Relaxed structures from a DFT study of these cases:
- a 2-atom In cluster on bare α-Al2O3(0001)
- a single In adatom on bare α-Al2O3(0001)
- a 3-atom In cluster on bare α-Al2O3(0001)
- a 4-atom In cluster on bare α-Al2O3(0001)
- a 5-atom In cluster on bare α-Al2O3(0001)
- a 6-atom In cluster on bare α-Al2O3(0001)

They can include metastable forms and reference structures, such as a clean host or a free molecule. Learned potentials proposed many of the starting structures, and made any amorphous part.

A slab (Al56In4O84), relaxed in rev-vdW-DF2 with the first 35 atoms held:
144
Lattice="12.5758 0 0 -6.2879 10.891 0 0 0 25.3" pbc="T T F"
Al 0.001 0 2
Al 8.085 1.556 2
Al 3.594 3.112 2
Al -0.897 4.668 2
Al 7.187 6.224 2
Al 2.696 7.78 2
Al -1.796 9.336 2
O 11.002 0.59 2.137
O 1.299 1.069 2.137
O 3.871 1.453 2.137
O 6.511 2.146 2.137
O 9.383 2.625 2.137
O -0.621 3.009 2.137
O 2.019 3.702 2.137
O 4.892 4.181 2.137
O 7.464 4.565 2.137
O -2.472 5.258 2.137
O 0.401 5.737 2.137
O 2.972 6.121 2.137
O 5.612 6.814 2.137
O -4.091 7.293 2.137
O -1.519 7.677 2.137
O 1.121 8.369 2.137
O 3.994 8.848 2.137
O 6.565 9.233 2.137
O -3.37 9.925 2.137
O -0.498 10.404 2.137
O 2.074 10.789 2.137
Al 5.39 1.038 3.002
Al 0.899 2.593 3.002
Al 8.984 4.149 3.002
Al 4.492 5.705 3.002
Al 0.001 7.261 3.002
Al -4.49 8.817 3.002
Al 3.594 10.373 3.002
Al 2.695 0.522 3.308
Al 10.78 2.067 3.305
Al 6.282 3.627 3.306
Al 1.806 5.18 3.307
Al -2.696 6.749 3.294
Al 5.39 8.301 3.304
Al 0.901 9.858 3.304
O 4.271 0.07 4.286
O 6.789 0.55 4.292
O 9.582 0.946 4.319
O -0.221 1.629 4.303
O 2.295 2.126 4.302
O 5.107 2.488 4.295
O 7.875 3.17 4.302
O 10.386 3.671 4.3
O 0.615 4.066 4.32
O 3.385 4.728 4.302
O 5.916 5.217 4.314
O 8.696 5.598 4.295
O -1.116 6.268 4.313
O 1.4 6.784 4.307
O 4.22 7.154 4.294
O 6.974 7.854 4.283
O -3.075 8.332 4.3
O -0.291 8.703 4.291
O 2.463 9.384 4.32
O 4.982 9.902 4.297
O -4.779 10.275 4.301
Al 12.566 0.007 5.207
Al 8.05 1.541 5.224
Al 3.606 3.108 5.22
Al -0.899 4.644 5.222
Al 7.187 6.256 5.185
Al 2.728 7.755 5.213
Al -1.798 9.366 5.187
Al 8.977 4.138 5.531
Al 0.002 7.262 5.529
Al 0.921 2.598 5.634
Al -4.499 8.839 5.641
Al 3.581 10.376 5.632
Al 5.381 1.041 5.658
Al 4.508 5.683 5.66
O 8.359 0.112 6.53
O 11.169 0.485 6.527
O 1.115 0.973 6.516
O 3.855 1.66 6.505
O 6.698 2.033 6.496
O -0.594 3.241 6.519
O 2.2 3.604 6.548
O 4.727 4.054 6.512
O -2.341 5.126 6.536
O 2.981 6.33 6.49
O 5.83 6.702 6.486
O 8.296 7.184 6.468
O -1.474 7.837 6.532
O 3.794 8.747 6.514
O 6.547 9.441 6.494
O -3.171 9.806 6.486
O -0.686 10.285 6.482
O 9.211 2.606 6.583
O 7.565 4.728 6.602
O 0.197 5.721 6.613
O 1.206 8.215 6.598
Al -2.739 6.775 7.427
Al 2.701 0.506 7.52
Al 5.41 8.285 7.517
Al 10.797 2.058 7.563
Al 6.254 3.591 7.586
Al 1.885 5.175 7.597
Al 0.858 9.886 7.578
Al 3.628 3.095 7.844
Al 7.172 6.249 7.804
Al 2.741 7.756 7.841
Al -1.815 9.358 7.793
Al -6.261 10.858 7.814
Al 8.03 1.532 7.861
Al -0.874 4.642 7.861
Al 8.956 4.107 8.216
Al 0.06 7.268 8.205
O 6.058 5.13 8.647
O 4.266 7.323 8.64
O -2.971 8.219 8.635
O -4.742 10.436 8.647
O 6.909 0.443 8.707
O 9.595 1.133 8.686
O -0.388 1.504 8.697
O 2.49 1.984 8.715
O 5.121 2.639 8.709
O 7.67 3.074 8.685
O -2.035 3.568 8.664
O 0.646 4.241 8.72
O 3.268 4.638 8.721
O 8.744 5.796 8.666
O -1.297 6.235 8.672
O 1.599 6.656 8.677
O 6.838 7.774 8.699
O -0.315 8.892 8.666
O 2.295 9.295 8.682
O 5.176 9.764 8.702
O -2.178 10.873 8.659
Al 0.914 2.574 8.884
Al 3.594 10.366 8.862
Al 4.53 5.708 9.24
Al 5.384 1.031 9.297
Al -4.482 8.867 9.362
In -2.577 6.702 10.521
In 6.228 7.02 11.075
In -2.256 10.444 11.211
In -4.047 8.396 12.579

A slab (Al56In4O84), relaxed in PBEsol with the first 35 atoms held:
144
Lattice="12.5758 0 0 -6.2879 10.891 0 0 0 25.3" pbc="T T F"
Al 0.001 0 2
Al 8.085 1.556 2
Al 3.594 3.112 2
Al -0.897 4.668 2
Al 7.187 6.224 2
Al 2.696 7.78 2
Al -1.796 9.336 2
O 11.002 0.59 2.137
O 1.299 1.069 2.137
O 3.871 1.453 2.137
O 6.511 2.146 2.137
O 9.383 2.625 2.137
O -0.621 3.009 2.137
O 2.019 3.702 2.137
O 4.892 4.181 2.137
O 7.464 4.565 2.137
O -2.472 5.258 2.137
O 0.401 5.737 2.137
O 2.972 6.121 2.137
O 5.612 6.814 2.137
O -4.091 7.293 2.137
O -1.519 7.677 2.137
O 1.121 8.369 2.137
O 3.994 8.848 2.137
O 6.565 9.233 2.137
O -3.37 9.925 2.137
O -0.498 10.404 2.137
O 2.074 10.789 2.137
Al 5.39 1.038 3.002
Al 0.899 2.593 3.002
Al 8.984 4.149 3.002
Al 4.492 5.705 3.002
Al 0.001 7.261 3.002
Al -4.49 8.817 3.002
Al 3.594 10.373 3.002
Al 2.692 0.526 3.287
Al 10.782 2.079 3.298
Al 6.291 3.636 3.297
Al 1.796 5.189 3.3
Al -2.695 6.734 3.296
Al 5.385 8.294 3.301
Al 0.907 9.847 3.297
O 4.276 0.045 4.3
O 6.795 0.56 4.301
O 9.611 0.927 4.291
O -0.215 1.626 4.28
O 2.315 2.108 4.29
O 5.098 2.478 4.279
O 7.854 3.158 4.313
O 10.367 3.677 4.285
O 0.611 4.05 4.288
O 3.375 4.742 4.276
O 5.89 5.22 4.283
O 8.683 5.612 4.304
O -1.119 6.297 4.29
O 1.394 6.795 4.287
O 4.208 7.161 4.29
O 6.977 7.841 4.292
O -3.089 8.339 4.287
O -0.283 8.733 4.305
O 2.49 9.396 4.296
O 5.018 9.885 4.314
O -4.78 10.263 4.287
Al 0.004 0.032 5.194
Al 8.123 1.535 5.207
Al 3.59 3.147 5.176
Al -0.909 4.673 5.192
Al 7.155 6.21 5.21
Al 2.701 7.771 5.206
Al -1.797 9.31 5.205
Al 5.391 1.04 5.502
Al -4.497 8.807 5.515
Al 0.887 2.616 5.632
Al 8.973 4.152 5.616
Al 4.485 5.708 5.648
Al 0.017 7.26 5.611
Al 3.616 10.35 5.621
O 1.112 0.955 6.443
O 8.39 0.101 6.493
O 11.205 0.46 6.502
O 3.93 1.612 6.52
O 9.178 2.52 6.507
O -0.647 3.229 6.457
O 2.222 3.577 6.464
O 4.702 4.057 6.46
O 7.464 4.78 6.508
O -2.31 5.158 6.499
O 0.215 5.645 6.494
O 2.956 6.333 6.479
O 5.803 6.705 6.473
O -1.493 7.911 6.494
O 1.297 8.268 6.515
O 3.831 8.74 6.523
O -3.234 9.795 6.511
O 6.588 1.986 6.585
O 8.31 7.275 6.557
O 6.681 9.398 6.611
O -0.703 10.389 6.582
Al 2.652 0.555 7.395
Al 10.826 2.082 7.526
Al 1.8 5.164 7.515
Al -2.686 6.729 7.543
Al 6.239 3.675 7.56
Al 5.369 8.241 7.584
Al 0.952 9.835 7.558
Al 0.009 0.047 7.835
Al 8.12 1.548 7.831
Al 3.566 3.145 7.779
Al -0.874 4.643 7.785
Al 7.134 6.203 7.837
Al 2.726 7.728 7.813
Al -1.784 9.309 7.834
Al 5.45 1.058 8.129
Al -4.524 8.781 8.174
O 4.104 0.018 8.634
O 6.979 0.429 8.636
O -0.346 1.58 8.632
O 2.411 1.992 8.605
O 0.64 4.219 8.609
O 3.207 4.656 8.631
O -2.942 8.238 8.631
O 9.643 1.136 8.674
O 5.069 2.672 8.652
O 7.668 3.081 8.659
O -2.017 3.556 8.659
O 6.008 5.117 8.659
O 8.694 5.809 8.657
O -1.3 6.176 8.662
O 1.585 6.647 8.679
O 4.221 7.302 8.687
O 6.778 7.739 8.664
O -0.264 8.91 8.681
O 2.323 9.272 8.684
O 5.198 9.784 8.679
O -4.7 10.472 8.654
Al 8.978 4.149 8.784
Al 0.01 7.24 8.793
Al 3.616 10.358 8.828
Al 0.868 2.65 9.341
Al 4.487 5.688 9.303
In 2.874 0.546 10.407
In 3.718 3.952 11.21
In 1.371 2.305 12.114
In 3.665 1.262 13.585

A slab (Al56In4O84), relaxed in rev-vdW-DF2 with the first 35 atoms held:
144
Lattice="12.5758 0 0 -6.2879 10.891 0 0 0 25.3" pbc="T T F"
Al 0.001 0 2
Al 8.085 1.556 2
Al 3.594 3.112 2
Al -0.897 4.668 2
Al 7.187 6.224 2
Al 2.696 7.78 2
Al -1.796 9.336 2
O 11.002 0.59 2.137
O 1.299 1.069 2.137
O 3.871 1.453 2.137
O 6.511 2.146 2.137
O 9.383 2.625 2.137
O -0.621 3.009 2.137
O 2.019 3.702 2.137
O 4.892 4.181 2.137
O 7.464 4.565 2.137
O -2.472 5.258 2.137
O 0.401 5.737 2.137
O 2.972 6.121 2.137
O 5.612 6.814 2.137
O -4.091 7.293 2.137
O -1.519 7.677 2.137
O 1.121 8.369 2.137
O 3.994 8.848 2.137
O 6.565 9.233 2.137
O -3.37 9.925 2.137
O -0.498 10.404 2.137
O 2.074 10.789 2.137
Al 5.39 1.038 3.002
Al 0.899 2.593 3.002
Al 8.984 4.149 3.002
Al 4.492 5.705 3.002
Al 0.001 7.261 3.002
Al -4.49 8.817 3.002
Al 3.594 10.373 3.002
Al 2.692 0.526 3.296
Al 10.782 2.079 3.305
Al 6.291 3.635 3.305
Al 1.796 5.189 3.307
Al -2.695 6.734 3.304
Al 5.385 8.294 3.308
Al 0.906 9.847 3.305
O 4.275 0.045 4.311
O 6.796 0.56 4.313
O 9.612 0.928 4.299
O -0.216 1.626 4.288
O 2.316 2.108 4.299
O 5.099 2.479 4.292
O 7.854 3.157 4.323
O 10.369 3.676 4.295
O 0.611 4.05 4.297
O 3.374 4.739 4.286
O 5.891 5.219 4.291
O 8.684 5.612 4.314
O -1.119 6.297 4.298
O 1.396 6.794 4.297
O 4.207 7.161 4.298
O 6.975 7.84 4.303
O -3.09 8.338 4.298
O -0.283 8.735 4.314
O 2.489 9.397 4.304
O 5.019 9.885 4.322
O -4.781 10.264 4.298
Al 0.003 0.032 5.204
Al 8.124 1.535 5.218
Al 3.59 3.144 5.191
Al -0.908 4.675 5.204
Al 7.155 6.208 5.221
Al 2.701 7.773 5.216
Al -1.798 9.31 5.215
Al 5.392 1.04 5.525
Al -4.498 8.806 5.537
Al 0.887 2.617 5.645
Al 8.975 4.152 5.636
Al 0.018 7.26 5.631
Al 3.616 10.351 5.639
Al 4.483 5.708 5.661
O 8.388 0.102 6.51
O 11.205 0.463 6.517
O 1.113 0.957 6.461
O 3.924 1.614 6.538
O 9.182 2.517 6.525
O -0.646 3.227 6.477
O 2.219 3.578 6.487
O 4.702 4.059 6.481
O 7.461 4.778 6.523
O -2.306 5.162 6.515
O 0.218 5.643 6.51
O 2.954 6.33 6.499
O 5.8 6.705 6.491
O -1.496 7.91 6.511
O 1.301 8.271 6.53
O 3.832 8.737 6.534
O -3.233 9.8 6.529
O 6.59 1.99 6.609
O 8.312 7.269 6.577
O 6.672 9.396 6.629
O -0.696 10.385 6.601
Al 2.651 0.558 7.416
Al 10.824 2.082 7.543
Al 1.798 5.165 7.538
Al 6.242 3.675 7.576
Al -2.682 6.725 7.556
Al 5.365 8.244 7.595
Al 0.956 9.835 7.572
Al 3.562 3.146 7.809
Al -0.873 4.646 7.806
Al 2.723 7.731 7.831
Al -1.78 9.307 7.848
Al 0.002 0.048 7.852
Al 8.126 1.551 7.85
Al 7.135 6.198 7.854
Al 5.454 1.057 8.188
Al -4.527 8.779 8.237
O 2.412 1.993 8.645
O 0.639 4.218 8.638
O 4.107 0.013 8.66
O 6.988 0.429 8.666
O 9.644 1.132 8.703
O -0.348 1.58 8.654
O 5.071 2.675 8.682
O 7.677 3.083 8.691
O -2.019 3.561 8.687
O 3.211 4.66 8.662
O 6.008 5.117 8.683
O 8.695 5.802 8.684
O -1.295 6.178 8.692
O 1.579 6.653 8.708
O 4.218 7.306 8.706
O 6.773 7.732 8.691
O -2.938 8.237 8.659
O -0.263 8.905 8.709
O 2.329 9.275 8.71
O 5.191 9.789 8.708
O -4.709 10.472 8.679
Al 8.98 4.149 8.888
Al 0.007 7.241 8.895
Al 3.614 10.36 8.924
Al 4.49 5.697 9.326
Al 0.863 2.648 9.369
In 2.869 0.505 10.475
In 3.731 3.991 11.303
In 1.305 2.315 12.183
In 3.611 1.282 13.758

A slab (Al56In5O84, net moment 1 μB), relaxed in r2SCAN+rVV10 with the first 35 atoms held:
145
Lattice="12.5758 0 0 -6.2879 10.891 0 0 0 25.3" pbc="T T F"
Al 0.001 0 2
Al 8.085 1.556 2
Al 3.594 3.112 2
Al -0.897 4.668 2
Al 7.187 6.224 2
Al 2.696 7.78 2
Al -1.796 9.336 2
O 11.002 0.59 2.137
O 1.299 1.069 2.137
O 3.871 1.453 2.137
O 6.511 2.146 2.137
O 9.383 2.625 2.137
O -0.621 3.009 2.137
O 2.019 3.702 2.137
O 4.892 4.181 2.137
O 7.464 4.565 2.137
O -2.472 5.258 2.137
O 0.401 5.737 2.137
O 2.972 6.121 2.137
O 5.612 6.814 2.137
O -4.091 7.293 2.137
O -1.519 7.677 2.137
O 1.121 8.369 2.137
O 3.994 8.848 2.137
O 6.565 9.233 2.137
O -3.37 9.925 2.137
O -0.498 10.404 2.137
O 2.074 10.789 2.137
Al 5.39 1.038 3.002
Al 0.899 2.593 3.002
Al 8.984 4.149 3.002
Al 4.492 5.705 3.002
Al 0.001 7.261 3.002
Al -4.49 8.817 3.002
Al 3.594 10.373 3.002
Al 2.689 0.518 3.28
Al 10.787 2.069 3.281
Al 6.286 3.641 3.276
Al 1.798 5.191 3.283
Al -2.692 6.743 3.282
Al 5.389 8.3 3.284
Al 0.902 9.844 3.277
O 4.281 0.054 4.285
O 6.789 0.57 4.277
O 9.597 0.951 4.287
O -0.197 1.618 4.27
O 2.329 2.11 4.298
O 5.096 2.483 4.282
O 7.859 3.155 4.301
O 10.379 3.672 4.287
O 0.623 4.034 4.272
O 3.383 4.735 4.27
O 5.908 5.224 4.288
O 8.68 5.59 4.283
O -1.13 6.273 4.295
O 1.389 6.79 4.267
O 4.21 7.156 4.271
O 6.971 7.845 4.274
O -3.099 8.333 4.271
O -0.304 8.727 4.289
O 2.48 9.41 4.267
O 4.997 9.905 4.275
O -4.774 10.27 4.275
Al 0.007 0.003 5.178
Al 8.097 1.531 5.189
Al 3.594 3.151 5.182
Al -0.87 4.645 5.188
Al 7.179 6.253 5.194
Al 2.694 7.785 5.16
Al -1.83 9.308 5.187
Al 5.383 1.028 5.476
Al 8.974 4.149 5.511
Al 0.916 2.581 5.598
Al 4.484 5.726 5.62
Al -0.006 7.252 5.621
Al -4.501 8.818 5.595
Al 3.62 10.373 5.618
O 8.364 0.135 6.45
O 11.203 0.51 6.448
O 4.711 4.067 6.444
O 0.201 5.61 6.45
O 2.952 6.342 6.429
O 1.303 8.285 6.431
O 3.802 8.74 6.442
O 1.141 0.967 6.485
O 9.162 2.585 6.543
O -0.595 3.209 6.47
O 2.224 3.574 6.476
O 7.499 4.727 6.524
O -2.382 5.101 6.535
O 5.809 6.691 6.477
O 8.292 7.2 6.478
O -1.521 7.914 6.475
O 6.573 9.438 6.468
O -3.193 9.804 6.471
O -0.661 10.387 6.534
O 3.984 1.605 6.576
O 6.602 1.976 6.555
Al 6.243 3.666 7.442
Al 0.945 9.821 7.404
Al 2.684 0.49 7.533
Al 10.818 2.047 7.527
Al 1.818 5.225 7.483
Al -2.707 6.757 7.521
Al 5.356 8.303 7.485
Al 2.696 7.783 7.737
Al 8.124 1.506 7.82
Al 3.588 3.176 7.807
Al -0.862 4.677 7.787
Al 7.139 6.239 7.813
Al -1.794 9.299 7.802
Al 6.277 10.878 7.751
Al 5.359 1.026 8.054
Al 9.022 4.161 8.204
O 6.921 0.424 8.629
O 9.633 1.084 8.623
O -0.367 1.512 8.642
O 2.487 2.018 8.632
O 5.144 2.678 8.623
O 7.689 3.1 8.608
O -2.003 3.546 8.59
O 0.656 4.257 8.637
O 3.229 4.706 8.596
O 8.679 5.793 8.602
O -1.284 6.218 8.573
O 1.528 6.71 8.561
O 4.202 7.35 8.585
O -0.234 8.873 8.62
O 2.324 9.356 8.597
O 5.138 9.791 8.561
O -4.781 10.465 8.641
O -2.171 10.849 8.6
O 5.994 5.11 8.662
O 6.762 7.76 8.656
O -2.932 8.226 8.663
Al 0.913 2.597 8.818
Al -4.508 8.811 8.829
Al -0.023 7.207 9.198
Al 3.657 10.376 9.223
Al 4.445 5.767 9.254
In 0.893 9.853 10.538
In 6.38 3.401 10.569
In 1.333 6.659 11.494
In 3.92 8.898 11.52
In 4.043 6.119 12.009

A slab (Al56In5O84, net moment 1 μB), relaxed in r2SCAN+rVV10 with the first 35 atoms held:
145
Lattice="12.5758 0 0 -6.2879 10.891 0 0 0 25.3" pbc="T T F"
Al 0.001 0 2
Al 8.085 1.556 2
Al 3.594 3.112 2
Al -0.897 4.668 2
Al 7.187 6.224 2
Al 2.696 7.78 2
Al -1.796 9.336 2
O 11.002 0.59 2.137
O 1.299 1.069 2.137
O 3.871 1.453 2.137
O 6.511 2.146 2.137
O 9.383 2.625 2.137
O -0.621 3.009 2.137
O 2.019 3.702 2.137
O 4.892 4.181 2.137
O 7.464 4.565 2.137
O -2.472 5.258 2.137
O 0.401 5.737 2.137
O 2.972 6.121 2.137
O 5.612 6.814 2.137
O -4.091 7.293 2.137
O -1.519 7.677 2.137
O 1.121 8.369 2.137
O 3.994 8.848 2.137
O 6.565 9.233 2.137
O -3.37 9.925 2.137
O -0.498 10.404 2.137
O 2.074 10.789 2.137
Al 5.39 1.038 3.002
Al 0.899 2.593 3.002
Al 8.984 4.149 3.002
Al 4.492 5.705 3.002
Al 0.001 7.261 3.002
Al -4.49 8.817 3.002
Al 3.594 10.373 3.002
Al 2.7 0.509 3.281
Al 10.77 2.076 3.275
Al 6.295 3.63 3.283
Al 1.8 5.195 3.275
Al -2.696 6.748 3.281
Al 5.391 8.295 3.281
Al 0.897 9.853 3.286
O 4.283 0.071 4.278
O 6.798 0.564 4.288
O 9.596 0.928 4.278
O -0.208 1.606 4.286
O 2.304 2.123 4.287
O 5.113 2.493 4.285
O 7.879 3.17 4.278
O 10.409 3.662 4.288
O 0.602 4.037 4.272
O 3.368 4.707 4.301
O 5.884 5.226 4.276
O 8.701 5.594 4.268
O -1.113 6.297 4.264
O 1.405 6.78 4.277
O 4.193 7.149 4.279
O 6.965 7.848 4.278
O -3.097 8.357 4.271
O -0.285 8.718 4.278
O 2.481 9.399 4.277
O 4.984 9.891 4.273
O -4.787 10.296 4.296
Al 8.092 1.556 5.188
Al 3.628 3.089 5.195
Al -0.905 4.71 5.157
Al 7.194 6.223 5.166
Al 2.688 7.786 5.179
Al -1.799 9.343 5.182
Al 6.255 10.86 5.181
Al 0.897 2.591 5.458
Al 5.411 1.03 5.603
Al 8.978 4.147 5.617
Al 4.492 5.702 5.571
Al -0.003 7.281 5.614
Al -4.479 8.825 5.623
Al 3.578 10.364 5.585
O 9.217 2.505 6.449
O 7.459 4.781 6.449
O -2.266 5.126 6.45
O 0.209 5.615 6.431
O 8.309 7.172 6.431
O -1.532 7.895 6.437
O 8.389 0.098 6.511
O 11.175 0.474 6.477
O 3.898 1.67 6.483
O 6.701 2.041 6.491
O -0.527 3.158 6.546
O 2.103 3.551 6.54
O 4.679 4.098 6.52
O 2.981 6.308 6.483
O 5.765 6.694 6.471
O 1.317 8.258 6.458
O 3.81 8.756 6.481
O 6.566 9.483 6.456
O -3.181 9.842 6.472
O -0.67 10.309 6.49
O 1.115 1.084 6.582
Al 10.743 2.067 7.431
Al 1.756 5.238 7.431
Al -2.685 6.751 7.442
Al 6.357 3.639 7.516
Al 5.396 8.296 7.472
Al 0.881 9.829 7.506
Al 2.736 0.474 7.562
Al 7.223 6.229 7.732
Al 8.097 1.587 7.785
Al 3.636 3.082 7.803
Al -0.932 4.711 7.762
Al 2.656 7.771 7.771
Al -1.785 9.297 7.772
Al 6.298 10.849 7.809
Al 0.931 2.557 7.977
O 6.803 7.77 8.539
O 6.993 0.451 8.645
O -0.388 1.561 8.608
O 2.461 2.01 8.602
O 7.762 3.127 8.614
O -2.05 3.562 8.612
O 0.625 4.198 8.59
O 3.181 4.643 8.646
O 6.095 5.127 8.621
Al 4.517 5.715 8.647
O 8.736 5.779 8.601
O -1.27 6.24 8.575
O 1.522 6.655 8.606
O 4.197 7.367 8.61
O -2.966 8.222 8.579
O -0.27 8.865 8.614
O 2.275 9.283 8.647
O 5.153 9.778 8.643
O -4.759 10.42 8.642
O 9.634 1.14 8.653
O 5.153 2.688 8.655
Al 3.569 10.35 8.739
O -2.157 10.839 8.659
Al 5.421 1.025 8.839
Al -4.517 8.787 9.145
Al -0.002 7.267 9.241
Al 8.982 4.171 9.309
In -1.25 2.45 10.594
In 1.657 4.534 10.661
In -3.605 6.853 10.87
In -0.929 5.939 11.509
In 9.532 4.076 12.379

A slab (Al56In5O84, net moment 1 μB), relaxed in r2SCAN+rVV10 with the first 35 atoms held:
145
Lattice="12.5758 0 0 -6.2879 10.891 0 0 0 25.3" pbc="T T F"
Al 0.001 0 2
Al 8.085 1.556 2
Al 3.594 3.112 2
Al -0.897 4.668 2
Al 7.187 6.224 2
Al 2.696 7.78 2
Al -1.796 9.336 2
O 11.002 0.59 2.137
O 1.299 1.069 2.137
O 3.871 1.453 2.137
O 6.511 2.146 2.137
O 9.383 2.625 2.137
O -0.621 3.009 2.137
O 2.019 3.702 2.137
O 4.892 4.181 2.137
O 7.464 4.565 2.137
O -2.472 5.258 2.137
O 0.401 5.737 2.137
O 2.972 6.121 2.137
O 5.612 6.814 2.137
O -4.091 7.293 2.137
O -1.519 7.677 2.137
O 1.121 8.369 2.137
O 3.994 8.848 2.137
O 6.565 9.233 2.137
O -3.37 9.925 2.137
O -0.498 10.404 2.137
O 2.074 10.789 2.137
Al 5.39 1.038 3.002
Al 0.899 2.593 3.002
Al 8.984 4.149 3.002
Al 4.492 5.705 3.002
Al 0.001 7.261 3.002
Al -4.49 8.817 3.002
Al 3.594 10.373 3.002
Al 2.699 0.508 3.284
Al 10.771 2.075 3.278
Al 6.296 3.627 3.284
Al 1.796 5.195 3.275
Al -2.696 6.748 3.283
Al 5.393 8.298 3.282
Al 0.896 9.854 3.288
O 4.282 0.076 4.281
O 6.796 0.567 4.29
O 9.599 0.928 4.28
O -0.209 1.604 4.286
O 2.301 2.118 4.286
O 5.11 2.504 4.296
O 7.878 3.173 4.279
O 10.41 3.662 4.288
O 0.605 4.036 4.271
O 3.369 4.708 4.303
O 5.884 5.229 4.279
O 8.707 5.593 4.267
O -1.11 6.297 4.263
O 1.413 6.778 4.286
O 4.19 7.148 4.28
O 6.957 7.837 4.289
O -3.101 8.354 4.273
O -0.283 8.72 4.28
O 2.478 9.404 4.278
O 4.983 9.889 4.272
O -4.788 10.291 4.297
Al 8.094 1.558 5.189
Al 3.61 3.084 5.203
Al -0.902 4.709 5.16
Al 7.209 6.21 5.177
Al 2.689 7.802 5.188
Al -1.802 9.345 5.184
Al 6.254 10.858 5.185
Al 0.892 2.585 5.463
Al 4.489 5.703 5.516
Al 5.415 1.036 5.609
Al 8.988 4.143 5.621
Al -0.004 7.282 5.618
Al -4.485 8.823 5.63
Al 3.579 10.37 5.593
O 7.473 4.782 6.45
O -2.26 5.126 6.449
O 0.21 5.62 6.432
O 8.293 7.168 6.439
O -1.531 7.899 6.438
O 8.383 0.102 6.508
O 11.179 0.474 6.478
O 3.904 1.686 6.485
O 6.707 2.047 6.496
O 9.217 2.503 6.454
O -0.527 3.16 6.545
O 2.108 3.542 6.528
O 3.01 6.289 6.507
O 5.715 6.664 6.517
O 1.324 8.244 6.471
O 3.803 8.76 6.478
O 6.564 9.483 6.465
O -3.182 9.84 6.474
O -0.669 10.309 6.488
O 1.115 1.08 6.583
O 4.676 4.146 6.557
Al 10.746 2.067 7.438
Al 1.746 5.226 7.426
Al -2.682 6.749 7.446
Al 6.384 3.637 7.546
Al 5.387 8.31 7.5
Al 0.885 9.832 7.507
Al 2.734 0.472 7.563
Al 8.103 1.583 7.79
Al 3.638 3.074 7.823
Al -0.931 4.707 7.769
Al 7.237 6.222 7.766
Al 2.658 7.777 7.8
Al -1.782 9.298 7.773
Al 6.298 10.854 7.814
Al 0.93 2.561 7.999
Al 4.532 5.712 8.24
O 6.813 7.778 8.535
O 6.996 0.448 8.649
O -0.388 1.563 8.611
O 2.461 2.006 8.607
O 7.782 3.121 8.624
O -2.042 3.557 8.614
O 0.633 4.204 8.591
O 3.187 4.659 8.607
O 6.092 5.121 8.605
O 8.749 5.782 8.617
O -1.265 6.243 8.565
O 1.517 6.648 8.618
O 4.202 7.353 8.59
O -2.961 8.222 8.575
O -0.265 8.865 8.608
O -4.758 10.423 8.642
O 9.637 1.137 8.656
O 5.16 2.679 8.657
O 2.276 9.29 8.659
O 5.154 9.786 8.656
O -2.156 10.841 8.657
Al 3.572 10.353 8.788
Al 5.425 1.019 8.854
Al -4.51 8.791 9.157
Al 8.999 4.171 9.329
Al -0.014 7.27 9.259
In -1.265 2.44 10.63
In 1.848 4.761 10.578
In -3.583 6.879 10.895
In -0.914 5.87 11.489
In 9.5 4.078 12.395
